Relaxed structures from a DFT study of Cr on Te's site in free-standing monolayer 2H-MoTe2

They can include metastable forms and reference structures, such as a clean host or a free molecule. Learned potentials proposed many of the starting structures, and made any amorphous part.

A slab (CrMo36Te71, charge -1, net moment 5 μB), relaxed in HSE06:
108
Lattice="21.0747 0 0 -10.5374 18.2512 0 0 0 20" pbc="T T F"
Te 0.007 2.031 8.146
Te 3.542 2.011 8.156
Te 7.035 2.025 8.241
Te 14.044 2.026 8.246
Te 17.545 2.025 8.178
Te -1.768 5.107 8.159
Te 1.757 5.106 8.154
Te -0.005 8.131 8.244
Te 3.515 8.122 8.241
Te 7.02 14.19 8.245
Te -8.753 17.207 8.158
Te -5.254 17.223 8.244
Te 5.254 17.229 8.236
Te 8.768 17.222 8.177
Te 10.539 2.028 8.27
Te 5.262 5.066 8.256
Te 8.781 5.069 8.264
Te 12.294 5.069 8.268
Te 15.808 5.071 8.26
Te -3.52 8.119 8.252
Te 7.025 8.112 8.263
Te 10.537 8.111 8.28
Te 14.047 8.112 8.267
Te -5.271 11.152 8.275
Te -1.76 11.162 8.251
Te 1.755 11.161 8.252
Te 5.269 11.154 8.269
Te 8.781 11.154 8.268
Te 12.293 11.15 8.267
Te -7.022 14.184 8.252
Te -3.507 14.188 8.251
Te -0.001 14.195 8.263
Te 3.507 14.192 8.252
Te 10.54 14.196 8.26
Te -1.75 17.233 8.252
Te 1.75 17.234 8.252
Mo -1.747 3.079 9.904
Mo 1.777 3.058 9.875
Mo -10.501 18.237 9.903
Mo 7.032 0.004 10.031
Mo 14.043 -0.001 10.032
Mo 17.567 0.003 9.989
Mo 5.252 3.011 10.009
Mo 8.77 3.041 10.047
Mo 12.303 3.039 10.05
Mo 15.817 3.022 10.015
Mo -3.48 6.079 10.022
Mo -0.021 6.065 9.985
Mo 3.476 6.085 10.009
Mo 7.022 6.082 10.044
Mo 14.05 6.086 10.05
Mo -1.764 9.138 10.034
Mo 1.763 9.131 10.031
Mo 5.263 9.117 10.047
Mo -3.504 12.172 10.049
Mo -0.003 12.162 10.044
Mo 3.504 12.171 10.046
Mo 7.027 12.177 10.049
Mo 10.54 12.166 10.049
Mo -8.769 15.239 10.022
Mo -5.262 15.196 10.034
Mo -1.762 15.21 10.044
Mo 1.758 15.211 10.043
Mo 5.265 15.203 10.032
Mo 8.769 15.227 10.015
Mo -7.052 18.241 9.985
Mo -0.001 18.242 10.046
Mo 10.535 6.075 10.057
Mo 8.773 9.128 10.057
Mo 12.298 9.128 10.06
Mo 15.806 9.116 10.053
Mo 14.042 12.171 10.053
Te 3.416 2.019 11.758
Te 6.995 2.025 11.821
Te 10.536 2.024 11.828
Te 14.079 2.023 11.823
Te 17.662 2.026 11.768
Te -1.706 5.008 11.791
Te 1.7 4.993 11.761
Te 5.232 5.048 11.792
Te 8.768 5.064 11.838
Te 12.301 5.063 11.839
Te 15.835 5.051 11.803
Te -3.497 8.091 11.824
Te -0.002 8.085 11.789
Te 3.495 8.087 11.82
Te 7.013 8.104 11.838
Te 10.534 8.11 11.839
Te 14.056 8.105 11.845
Te -1.754 11.149 11.835
Te 1.754 11.146 11.83
Te -5.267 11.154 11.831
Te 5.265 11.154 11.827
Te 8.78 11.163 11.839
Te 12.291 11.161 11.845
Te -7.034 14.218 11.824
Te -3.516 14.199 11.835
Te -0.001 14.195 11.825
Te 3.516 14.2 11.83
Te 7.035 14.222 11.823
Te 10.535 14.229 11.802
Te -5.292 17.248 11.789
Te -1.764 17.239 11.83
Te 1.762 17.238 11.83
Te 5.289 17.248 11.797
Te -8.81 17.31 11.791
Te 8.829 17.323 11.768
Cr -0.19 1.914 11.854

A slab (CrMo36Te71, charge -1, net moment 1 μB), relaxed in HSE06:
108
Lattice="21.0747 0 0 -10.5374 18.2512 0 0 0 20" pbc="T T F"
Te -0.033 2.047 8.13
Te 1.754 5.151 8.106
Te -5.156 17.172 8.141
Te 8.709 17.198 8.106
Te 3.506 1.984 8.238
Te 14.027 2.028 8.243
Te 17.511 2.013 8.16
Te -1.769 5.121 8.16
Te 5.257 5.06 8.241
Te -3.524 8.13 8.243
Te -0.004 8.145 8.231
Te 10.54 14.21 8.241
Te 5.237 17.223 8.231
Te -8.747 17.265 8.238
Te 7.027 2.011 8.255
Te 10.536 2.027 8.261
Te 8.77 5.064 8.276
Te 12.285 5.073 8.265
Te 15.802 5.072 8.253
Te 3.52 8.115 8.261
Te 7.026 8.111 8.266
Te 10.534 8.113 8.273
Te 14.042 8.117 8.265
Te -5.268 11.154 8.261
Te -1.749 11.16 8.251
Te 1.764 11.16 8.252
Te 5.272 11.151 8.266
Te 8.782 11.153 8.266
Te 12.293 11.165 8.276
Te -7.009 14.202 8.254
Te -3.488 14.172 8.261
Te 0.014 14.187 8.255
Te 3.51 14.184 8.252
Te 7.025 14.187 8.26
Te -1.725 17.227 8.261
Te 1.754 17.227 8.251
Mo 19.274 3.067 9.885
Mo 1.686 3.175 9.885
Mo 10.386 18.245 9.885
Mo 10.557 0 10.047
Mo 14.039 0.001 10.03
Mo 5.268 3.042 10.017
Mo 8.777 3.021 10.05
Mo 12.29 3.042 10.048
Mo 15.806 3.018 10.009
Mo -3.492 6.095 10.009
Mo 0.014 6.091 9.977
Mo 3.475 6.052 10.012
Mo 6.998 6.084 10.047
Mo 14.045 6.086 10.044
Mo -5.271 9.128 10.048
Mo -1.763 9.133 10.03
Mo 1.753 9.135 10.032
Mo -7.01 12.181 10.049
Mo -3.503 12.15 10.047
Mo 0.01 12.164 10.045
Mo 3.514 12.166 10.049
Mo 10.524 12.19 10.047
Mo -8.782 15.209 10.017
Mo -5.236 15.222 10.033
Mo -1.733 15.196 10.045
Mo 1.764 15.202 10.045
Mo 5.259 15.207 10.032
Mo 8.79 15.258 10.011
Mo -6.8 18.121 9.988
Mo -3.507 18.216 10.033
Mo 7.025 18.235 9.977
Mo 10.532 6.084 10.057
Mo 5.274 9.124 10.051
Mo 8.78 9.126 10.058
Mo 12.29 9.129 10.057
Mo 7.029 12.163 10.051
Cr 0.016 2.019 11.681
Te 3.386 1.993 11.694
Te -8.814 17.363 11.694
Te 6.992 2.009 11.815
Te 10.539 2.024 11.838
Te 14.069 2.027 11.819
Te 17.637 2.019 11.757
Te -1.712 5.008 11.757
Te 1.692 5.032 11.813
Te 5.227 5.046 11.814
Te 8.761 5.059 11.829
Te 12.297 5.068 11.837
Te 15.833 5.054 11.793
Te -3.503 8.095 11.819
Te -0.006 8.094 11.795
Te 3.497 8.08 11.807
Te 7.017 8.104 11.842
Te 10.535 8.112 11.844
Te 14.052 8.109 11.837
Te -1.746 11.143 11.832
Te 1.761 11.145 11.833
Te -5.265 11.154 11.838
Te 5.269 11.153 11.838
Te 8.783 11.164 11.841
Te 12.292 11.176 11.829
Te -7.025 14.232 11.815
Te -3.498 14.182 11.824
Te 0.014 14.187 11.835
Te 3.522 14.196 11.833
Te 7.044 14.224 11.807
Te 10.536 14.243 11.814
Te -1.738 17.231 11.824
Te 1.77 17.234 11.832
Te 5.281 17.251 11.795
Te 8.781 17.311 11.813
Te -5.199 17.197 11.894

A slab (CrMo36Te71, charge -2, net moment 2 μB), relaxed in r2SCAN+rVV10:
108
Lattice="21.2375 0 0 -10.6187 18.3922 0 0 0 20" pbc="T T F"
Te -1.791 5.278 8.089
Te -8.714 17.268 8.089
Te 3.506 2.023 8.244
Te 17.644 2.032 8.203
Te 1.735 5.09 8.244
Te 8.812 17.329 8.203
Te -0.103 1.984 8.347
Te 7.065 2.039 8.302
Te 10.606 2.045 8.336
Te 14.141 2.045 8.301
Te 5.265 5.083 8.338
Te 8.823 5.1 8.324
Te 12.373 5.104 8.311
Te 15.938 5.118 8.31
Te -3.549 8.25 8.251
Te 0.008 8.215 8.295
Te 3.529 8.164 8.302
Te 7.058 8.157 8.324
Te 10.601 8.164 8.328
Te 14.151 8.178 8.294
Te 5.304 11.228 8.336
Te 8.837 11.229 8.311
Te 12.388 11.232 8.294
Te -5.291 11.25 8.295
Te -1.749 11.273 8.282
Te 1.781 11.255 8.303
Te -7.019 14.26 8.251
Te -3.501 14.307 8.282
Te 0.02 14.317 8.317
Te 3.543 14.304 8.314
Te 7.072 14.289 8.301
Te 10.632 14.309 8.31
Te -5.27 17.358 8.295
Te -1.751 17.373 8.303
Te 1.771 17.374 8.314
Te 5.291 17.36 8.304
Mo 19.309 3.33 9.909
Mo 10.767 18.123 9.91
Mo 1.73 3.042 10.014
Mo -0.048 6.125 10.03
Mo -3.492 6.223 10.032
Mo -8.745 15.322 10.032
Mo -7.108 18.354 10.03
Mo 7.107 0.003 10.094
Mo 14.151 0.008 10.104
Mo 5.264 3.001 10.088
Mo 15.939 3.034 10.066
Mo 8.816 3.061 10.117
Mo 12.392 3.069 10.112
Mo 3.461 6.124 10.088
Mo 7.057 6.118 10.117
Mo 10.604 6.113 10.114
Mo 14.144 6.143 10.086
Mo -5.308 9.208 10.08
Mo -1.788 9.242 10.07
Mo 1.786 9.219 10.094
Mo 5.288 9.17 10.117
Mo 8.826 9.193 10.114
Mo 12.392 9.198 10.096
Mo 10.622 12.243 10.086
Mo -7.068 12.257 10.081
Mo -3.511 12.278 10.086
Mo 0.011 12.266 10.1
Mo 3.53 12.269 10.114
Mo 7.084 12.263 10.112
Mo -5.279 15.289 10.07
Mo -1.761 15.334 10.1
Mo 1.785 15.336 10.112
Mo 5.312 15.316 10.104
Mo 8.828 15.352 10.066
Mo 0.002 18.38 10.114
Mo 7.075 18.389 10.056
Cr -0.501 1.756 11.289
Te 3.402 1.994 11.849
Te 17.803 2.067 11.84
Te 1.658 5.015 11.849
Te 15.976 5.124 11.817
Te -0.014 8.165 11.834
Te 10.655 14.339 11.817
Te -5.324 17.363 11.834
Te 8.922 17.45 11.841
Te 7.034 2.029 11.902
Te 10.611 2.044 11.896
Te 14.189 2.055 11.893
Te 5.236 5.067 11.865
Te 8.825 5.099 11.911
Te 12.398 5.113 11.899
Te -1.773 5.15 11.865
Te 3.504 8.142 11.902
Te -3.534 8.203 11.873
Te 7.059 8.158 11.911
Te 10.616 8.173 11.889
Te 14.167 8.177 11.882
Te -5.295 11.248 11.87
Te 1.768 11.24 11.904
Te 5.306 11.233 11.896
Te 8.857 11.246 11.9
Te 12.395 11.246 11.882
Te -1.762 11.25 11.889
Te -7.051 14.296 11.874
Te -3.527 14.307 11.889
Te 0.009 14.31 11.892
Te 3.552 14.311 11.908
Te 7.105 14.326 11.893
Te -8.815 17.348 11.865
Te -1.77 17.368 11.904
Te 1.782 17.378 11.908
Te 5.334 17.385 11.875

A slab (CrMo36Te71, charge -2, net moment 2 μB), relaxed in r2SCAN+rVV10:
108
Lattice="21.2375 0 0 -10.6187 18.3922 0 0 0 20" pbc="T T F"
Te 3.692 1.977 8.093
Te 17.534 1.971 8.084
Te -1.785 5.156 8.208
Te 1.79 5.162 8.202
Te -8.851 17.407 8.246
Te 8.847 17.408 8.246
Te 7.147 2.012 8.252
Te 10.616 2.02 8.298
Te 14.085 2.01 8.251
Te -0.004 2.161 8.348
Te 5.314 5.094 8.312
Te 8.856 5.111 8.296
Te 12.381 5.111 8.295
Te 15.925 5.092 8.313
Te -3.55 8.184 8.303
Te 0 8.194 8.307
Te 3.55 8.188 8.304
Te 7.082 8.189 8.313
Te 10.618 8.193 8.332
Te 14.155 8.187 8.314
Te -5.318 11.247 8.34
Te -1.774 11.233 8.318
Te 1.771 11.235 8.317
Te 5.316 11.249 8.34
Te 8.853 11.264 8.327
Te 12.382 11.264 8.327
Te -7.084 14.316 8.305
Te -3.535 14.284 8.305
Te -0.002 14.279 8.321
Te 3.53 14.284 8.305
Te 7.081 14.317 8.304
Te 10.617 14.354 8.343
Te -5.282 17.341 8.299
Te -1.754 17.333 8.284
Te 1.749 17.333 8.283
Te 5.276 17.338 8.298
Mo 2.071 3.076 9.911
Mo 19.149 3.06 9.909
Mo -0.002 0.046 10.016
Mo 3.554 0.042 10.032
Mo 17.677 0.043 10.031
Mo 5.364 2.976 10.034
Mo 15.87 2.972 10.032
Mo 8.855 3.055 10.082
Mo 12.378 3.056 10.082
Mo -3.506 6.133 10.069
Mo 0.009 6.134 10.057
Mo 3.508 6.134 10.068
Mo 7.097 6.136 10.088
Mo 10.619 6.123 10.099
Mo 14.139 6.134 10.088
Mo -1.782 9.194 10.107
Mo 1.779 9.198 10.106
Mo 5.312 9.189 10.115
Mo 8.839 9.216 10.117
Mo 12.397 9.216 10.117
Mo 15.926 9.187 10.115
Mo -0.001 12.239 10.116
Mo -7.094 12.29 10.12
Mo -3.529 12.264 10.117
Mo 3.525 12.264 10.117
Mo 7.092 12.291 10.12
Mo 10.618 12.284 10.121
Mo -5.3 15.298 10.097
Mo -1.775 15.313 10.103
Mo 1.77 15.314 10.102
Mo 5.296 15.296 10.097
Mo -8.816 15.397 10.091
Mo 8.812 15.397 10.09
Mo -3.493 18.384 10.072
Mo -0.002 18.355 10.088
Mo 3.487 18.382 10.072
Cr -0.009 2.628 11.282
Te -1.733 4.998 11.839
Te 1.741 5.007 11.845
Te 5.299 5.058 11.818
Te 15.939 5.055 11.818
Te -5.314 17.385 11.836
Te 5.308 17.384 11.834
Te 3.572 2.026 11.864
Te 7.099 2.022 11.876
Te 10.617 2.024 11.871
Te 14.134 2.021 11.875
Te 17.656 2.021 11.869
Te 8.846 5.097 11.885
Te 12.39 5.097 11.885
Te -3.535 8.136 11.897
Te 0 8.143 11.877
Te 3.534 8.14 11.895
Te 7.077 8.162 11.903
Te 10.618 8.175 11.892
Te 14.159 8.161 11.903
Te -5.315 11.243 11.899
Te -1.772 11.222 11.911
Te 1.77 11.223 11.912
Te 5.313 11.244 11.898
Te 8.852 11.263 11.915
Te 12.383 11.263 11.916
Te -7.091 14.35 11.906
Te -3.54 14.304 11.908
Te -0.002 14.293 11.894
Te 3.536 14.304 11.908
Te 7.088 14.35 11.906
Te 10.617 14.388 11.867
Te -1.767 17.356 11.892
Te 1.762 17.356 11.892
Te -8.877 17.513 11.853
Te 8.871 17.514 11.851

A slab (CrMo36Te71, charge -2, net moment 4 μB), relaxed in r2SCAN+rVV10:
108
Lattice="21.2375 0 0 -10.6187 18.3922 0 0 0 20" pbc="T T F"
Te 3.579 2.033 8.144
Te 17.656 2.032 8.143
Te -8.814 17.348 8.148
Te 8.813 17.349 8.148
Te -0.001 2.044 8.152
Te 7.091 2.043 8.25
Te 14.145 2.043 8.25
Te -1.773 5.145 8.154
Te 1.772 5.145 8.154
Te 0 8.194 8.242
Te -5.29 17.362 8.238
Te 5.288 17.362 8.238
Te 10.618 2.046 8.276
Te 5.304 5.105 8.264
Te 8.85 5.11 8.273
Te 12.386 5.11 8.273
Te 15.932 5.105 8.264
Te -3.544 8.182 8.253
Te 3.543 8.182 8.253
Te 7.08 8.177 8.275
Te 10.618 8.178 8.289
Te 14.156 8.177 8.275
Te -5.31 11.24 8.279
Te -1.772 11.247 8.261
Te 1.771 11.247 8.261
Te 5.309 11.24 8.28
Te 8.849 11.245 8.275
Te 12.387 11.244 8.275
Te -7.072 14.3 8.252
Te -3.534 14.301 8.258
Te -0.001 14.304 8.271
Te 3.532 14.301 8.258
Te 7.071 14.3 8.252
Te 10.618 14.316 8.258
Te -1.762 17.368 8.259
Te 1.761 17.368 8.259
Mo 1.805 3.075 9.888
Mo 19.429 3.074 9.888
Mo 10.618 18.358 9.885
Mo 3.531 0.019 9.982
Mo 7.084 0.002 10.04
Mo 14.152 0.002 10.04
Mo 17.705 0.02 9.982
Mo 5.287 3.029 10.018
Mo 15.95 3.029 10.017
Mo -3.5 6.123 10.021
Mo 0 6.117 9.987
Mo 3.499 6.123 10.021
Mo -1.772 9.199 10.043
Mo 1.771 9.199 10.043
Mo -5.305 15.325 10.041
Mo 5.304 15.325 10.041
Mo -8.837 15.364 10.018
Mo 8.836 15.364 10.018
Mo 8.841 3.066 10.062
Mo 12.395 3.066 10.062
Mo 7.079 6.13 10.057
Mo 10.618 6.124 10.071
Mo 14.157 6.129 10.057
Mo -5.305 9.188 10.063
Mo 5.304 9.188 10.063
Mo 8.842 9.205 10.072
Mo 12.394 9.205 10.072
Mo -7.083 12.272 10.062
Mo -3.533 12.27 10.06
Mo -0.001 12.256 10.057
Mo 3.532 12.27 10.06
Mo 7.082 12.272 10.062
Mo 10.618 12.275 10.059
Mo -1.775 15.328 10.056
Mo 1.774 15.328 10.056
Mo -0.001 18.389 10.059
Cr -0.002 2.031 11.585
Te 3.438 2.038 11.784
Te 7.047 2.041 11.835
Te 10.618 2.042 11.848
Te 14.19 2.041 11.835
Te 17.798 2.038 11.784
Te -1.713 5.018 11.777
Te 1.712 5.019 11.778
Te 5.272 5.084 11.806
Te 15.965 5.084 11.805
Te -3.521 8.145 11.836
Te 0 8.14 11.807
Te 3.52 8.146 11.836
Te -5.308 11.242 11.847
Te -1.769 11.231 11.847
Te 1.768 11.231 11.847
Te 5.307 11.242 11.847
Te -7.094 14.34 11.834
Te -3.547 14.314 11.848
Te -0.001 14.305 11.843
Te 3.546 14.314 11.848
Te 7.093 14.34 11.834
Te 10.618 14.358 11.811
Te -5.338 17.39 11.803
Te -1.779 17.374 11.846
Te 1.778 17.374 11.846
Te 5.337 17.39 11.803
Te -8.892 17.469 11.777
Te 8.891 17.47 11.777
Te 8.838 5.105 11.857
Te 12.399 5.105 11.857
Te 7.07 8.167 11.856
Te 10.618 8.177 11.856
Te 14.167 8.167 11.856
Te 8.851 11.258 11.857
Te 12.385 11.258 11.857

A slab (CrMo36Te71, charge -2, net moment 4 μB), relaxed in r2SCAN+rVV10:
108
Lattice="21.2375 0 0 -10.6187 18.3922 0 0 0 20" pbc="T T F"
Te 3.573 2.023 8.147
Te -1.783 5.149 8.143
Te 1.769 5.149 8.147
Te -8.82 17.339 8.142
Te -0.002 2.043 8.154
Te 17.663 2.028 8.152
Te -3.548 8.185 8.249
Te -0.005 8.195 8.239
Te -7.074 14.292 8.249
Te 8.819 17.348 8.153
Te -5.294 17.356 8.239
Te 5.292 17.36 8.243
Te 7.084 2.039 8.252
Te 10.616 2.043 8.28
Te 14.147 2.043 8.252
Te 5.296 5.101 8.259
Te 8.841 5.106 8.275
Te 12.383 5.108 8.275
Te 15.931 5.106 8.264
Te 3.538 8.182 8.251
Te 7.072 8.169 8.275
Te 10.613 8.171 8.29
Te 14.154 8.174 8.273
Te -5.314 11.237 8.277
Te -1.774 11.248 8.259
Te 1.768 11.246 8.258
Te 5.307 11.238 8.28
Te 8.845 11.236 8.275
Te 12.386 11.236 8.273
Te -3.534 14.298 8.259
Te -0.001 14.305 8.271
Te 3.533 14.3 8.261
Te 7.073 14.296 8.252
Te 10.618 14.309 8.265
Te -1.765 17.366 8.258
Te 1.761 17.367 8.261
Mo 1.799 3.083 9.886
Mo 19.438 3.093 9.888
Mo 10.629 18.353 9.888
Mo 14.153 0 10.043
Mo 17.711 0.008 9.987
Mo 5.28 3.034 10.019
Mo 15.953 3.032 10.021
Mo -3.499 6.13 10.017
Mo -0.015 6.113 9.982
Mo 3.497 6.122 10.019
Mo -1.777 9.2 10.04
Mo 1.767 9.2 10.041
Mo -5.31 15.318 10.04
Mo 5.307 15.322 10.043
Mo -8.829 15.363 10.018
Mo 8.833 15.365 10.021
Mo -7.103 18.389 9.982
Mo -3.537 18.388 10.041
Mo 8.834 3.062 10.063
Mo 12.396 3.065 10.063
Mo 7.064 6.122 10.059
Mo 10.611 6.119 10.072
Mo 14.156 6.131 10.057
Mo 5.3 9.185 10.063
Mo 8.835 9.196 10.072
Mo 12.392 9.198 10.071
Mo 15.928 9.188 10.062
Mo -3.538 12.262 10.059
Mo 0 12.255 10.056
Mo 3.527 12.263 10.06
Mo 7.083 12.269 10.063
Mo 10.618 12.26 10.058
Mo 14.151 12.266 10.062
Mo -1.775 15.33 10.056
Mo 1.774 15.329 10.057
Mo -0.005 18.381 10.06
Cr 0.004 2.046 11.58
Te 3.43 2.029 11.778
Te 7.039 2.037 11.834
Te 10.616 2.04 11.846
Te 14.19 2.04 11.837
Te 17.802 2.039 11.778
Te -1.718 5.025 11.784
Te 1.702 5.022 11.778
Te 5.26 5.081 11.811
Te 15.966 5.088 11.804
Te -3.524 8.148 11.835
Te -0.005 8.139 11.802
Te 3.514 8.143 11.834
Te -5.31 11.239 11.847
Te -1.771 11.23 11.846
Te 1.764 11.229 11.848
Te 5.304 11.239 11.846
Te -7.094 14.332 11.836
Te -3.549 14.309 11.846
Te -0.001 14.304 11.842
Te 3.545 14.31 11.847
Te 7.093 14.335 11.837
Te 10.62 14.348 11.805
Te -5.343 17.384 11.802
Te -1.782 17.371 11.848
Te 1.777 17.373 11.847
Te 5.339 17.387 11.805
Te -8.895 17.457 11.784
Te 8.897 17.464 11.777
Te 8.829 5.1 11.857
Te 12.396 5.103 11.857
Te 7.062 8.161 11.857
Te 10.613 8.171 11.856
Te 14.164 8.166 11.858
Te 8.848 11.249 11.857
Te 12.384 11.249 11.858

A slab (CrMo36Te71, charge -2, net moment 6 μB), relaxed in r2SCAN+rVV10:
108
Lattice="21.2375 0 0 -10.6187 18.3922 0 0 0 20" pbc="T T F"
Te -1.758 5.21 8.142
Te 1.756 5.21 8.142
Te -8.769 17.267 8.11
Te 8.767 17.267 8.11
Te -0.001 1.949 8.303
Te 7.051 2.05 8.288
Te 14.185 2.05 8.288
Te 3.457 2.051 8.273
Te 10.618 2.053 8.32
Te 17.778 2.051 8.273
Te 5.275 5.097 8.304
Te 8.836 5.098 8.313
Te 12.4 5.098 8.313
Te 15.961 5.097 8.304
Te -3.54 8.2 8.27
Te -0.001 8.249 8.259
Te 3.539 8.2 8.271
Te 7.071 8.159 8.294
Te 10.618 8.154 8.315
Te 14.165 8.159 8.294
Te -5.298 11.234 8.295
Te 5.297 11.234 8.295
Te 8.842 11.215 8.284
Te 12.395 11.216 8.284
Te -1.768 11.276 8.266
Te 1.767 11.276 8.265
Te -7.041 14.26 8.253
Te -3.522 14.309 8.272
Te 0 14.328 8.29
Te 3.521 14.309 8.272
Te 7.04 14.26 8.253
Te 10.618 14.292 8.299
Te -5.293 17.358 8.273
Te -1.769 17.386 8.294
Te 1.768 17.386 8.293
Te 5.293 17.359 8.274
Mo 10.618 18.049 9.878
Mo -1.671 3.279 9.959
Mo 1.668 3.28 9.959
Mo 0 6.175 10.007
Mo -8.77 15.328 10.031
Mo 8.768 15.328 10.031
Mo -7.129 18.317 10.02
Mo 7.129 18.319 10.021
Mo 7.073 0.011 10.079
Mo 14.163 0.011 10.079
Mo 5.263 3.04 10.068
Mo 15.974 3.04 10.068
Mo 8.82 3.056 10.102
Mo 12.417 3.057 10.102
Mo 7.056 6.127 10.093
Mo 10.618 6.109 10.104
Mo 14.18 6.127 10.093
Mo -3.473 6.154 10.052
Mo 3.472 6.153 10.052
Mo -5.304 9.188 10.081
Mo -1.778 9.245 10.058
Mo 1.777 9.246 10.058
Mo 5.303 9.188 10.081
Mo 8.834 9.184 10.092
Mo 12.403 9.184 10.092
Mo 7.075 12.249 10.077
Mo 10.618 12.22 10.067
Mo 14.161 12.249 10.077
Mo -3.522 12.279 10.076
Mo -0.001 12.276 10.073
Mo 3.52 12.278 10.076
Mo -5.292 15.299 10.062
Mo -1.775 15.338 10.081
Mo 1.774 15.338 10.081
Mo 5.291 15.299 10.062
Mo 0 18.39 10.095
Cr -0.001 1.618 11.504
Te 3.318 2.046 11.758
Te 17.917 2.046 11.759
Te 5.237 5.092 11.846
Te 15.999 5.092 11.846
Te -0.001 8.201 11.821
Te 10.618 14.326 11.783
Te -8.873 17.372 11.847
Te -5.343 17.37 11.834
Te 5.342 17.37 11.833
Te 8.872 17.37 11.846
Te 7.015 2.041 11.884
Te 10.618 2.045 11.882
Te 14.221 2.041 11.884
Te -1.687 5.142 11.875
Te 1.686 5.143 11.875
Te 8.824 5.1 11.89
Te 12.412 5.1 11.89
Te -3.515 8.178 11.858
Te 3.514 8.178 11.858
Te 7.06 8.165 11.886
Te 10.618 8.166 11.879
Te 14.176 8.165 11.886
Te -5.298 11.24 11.863
Te 5.296 11.24 11.863
Te 8.847 11.237 11.876
Te 12.389 11.237 11.876
Te -1.765 11.259 11.873
Te 1.764 11.259 11.873
Te -7.068 14.3 11.865
Te -3.538 14.313 11.876
Te -0.001 14.319 11.868
Te 3.537 14.313 11.876
Te 7.067 14.299 11.865
Te -1.785 17.38 11.878
Te 1.783 17.38 11.879

A slab (CrMo36Te71, charge -2, net moment 2 μB), relaxed in HSE06:
108
Lattice="21.0747 0 0 -10.5374 18.2512 0 0 0 20" pbc="T T F"
Te -0.011 2.027 8.117
Te 3.526 1.999 8.139
Te 17.526 2.018 8.143
Te -1.768 5.104 8.141
Te -8.76 17.217 8.14
Te 8.75 17.224 8.14
Te 7.02 2.027 8.246
Te 14.043 2.023 8.236
Te 5.214 5.026 8.194
Te 1.75 5.101 8.152
Te 12.319 5.054 8.232
Te 15.812 5.067 8.245
Te -3.514 8.122 8.237
Te 0.004 8.132 8.222
Te 3.533 8.109 8.238
Te -1.753 11.16 8.242
Te 8.788 11.224 8.205
Te -7.02 14.19 8.233
Te -3.504 14.189 8.244
Te 3.51 14.189 8.24
Te 7.016 14.201 8.244
Te 10.54 14.224 8.238
Te -5.253 17.223 8.223
Te -1.749 17.236 8.246
Te 1.749 17.231 8.244
Te 5.249 17.231 8.222
Te 10.539 2.029 8.263
Te 8.783 5.066 8.278
Te 7.074 8.084 8.324
Te 10.534 8.109 8.295
Te 14.047 8.11 8.257
Te 5.287 11.148 8.26
Te -5.272 11.151 8.264
Te 1.772 11.154 8.252
Te 12.283 11.163 8.264
Te 0.004 14.192 8.253
Mo 1.755 3.035 9.871
Mo 19.3 3.051 9.874
Mo 10.532 18.238 9.872
Mo 17.568 0.009 9.967
Mo 5.206 3.01 10.001
Mo 8.772 3.02 10.042
Mo 12.315 3.043 10.04
Mo 15.827 3.015 10
Mo 6.912 5.954 10.038
Mo -3.479 6.08 10
Mo -0.016 6.078 9.967
Mo 3.486 6.061 10.001
Mo 14.053 6.073 10.037
Mo -5.262 9.113 10.039
Mo -1.753 9.132 10.02
Mo 1.766 9.113 10.02
Mo 5.255 9.128 10.041
Mo 12.315 9.139 10.049
Mo -7.031 12.185 10.038
Mo -3.502 12.168 10.036
Mo 0.004 12.161 10.034
Mo 3.526 12.176 10.037
Mo 7.044 12.185 10.04
Mo 10.521 12.211 10.036
Mo -8.767 15.248 9.998
Mo -5.267 15.202 10.019
Mo -1.756 15.209 10.034
Mo 1.764 15.205 10.034
Mo 5.256 15.215 10.021
Mo 8.774 15.258 9.999
Mo -7.042 18.246 9.967
Mo -3.515 18.244 10.021
Mo 0.005 18.241 10.037
Mo 3.508 18.248 10.021
Mo 10.608 6.029 10.051
Mo 8.825 9.296 10.051
Cr -0.007 2.027 11.709
Te 1.69 4.987 11.743
Te 3.394 2.004 11.757
Te 6.978 2.024 11.8
Te 10.541 2.025 11.819
Te 14.085 2.021 11.808
Te 17.655 2.023 11.754
Te -1.709 4.991 11.756
Te 5.178 5.006 11.839
Te 15.843 5.049 11.784
Te 8.772 5.06 11.813
Te -3.492 8.087 11.807
Te 0.003 8.082 11.783
Te 3.51 8.075 11.808
Te 7.064 8.078 11.767
Te 10.536 8.11 11.808
Te 14.058 8.103 11.829
Te -1.75 11.145 11.819
Te 1.768 11.139 11.81
Te -5.27 11.154 11.814
Te 5.284 11.151 11.822
Te 12.283 11.177 11.82
Te -7.039 14.227 11.808
Te -3.517 14.199 11.816
Te 0.003 14.192 11.815
Te 3.522 14.2 11.823
Te 7.036 14.239 11.8
Te 10.541 14.261 11.789
Te -5.298 17.248 11.781
Te -1.764 17.241 11.817
Te 1.765 17.235 11.819
Te -8.829 17.322 11.753
Te 5.293 17.256 11.784
Te 8.82 17.334 11.755
Te 12.332 5.048 11.856
Te 8.791 11.241 11.883
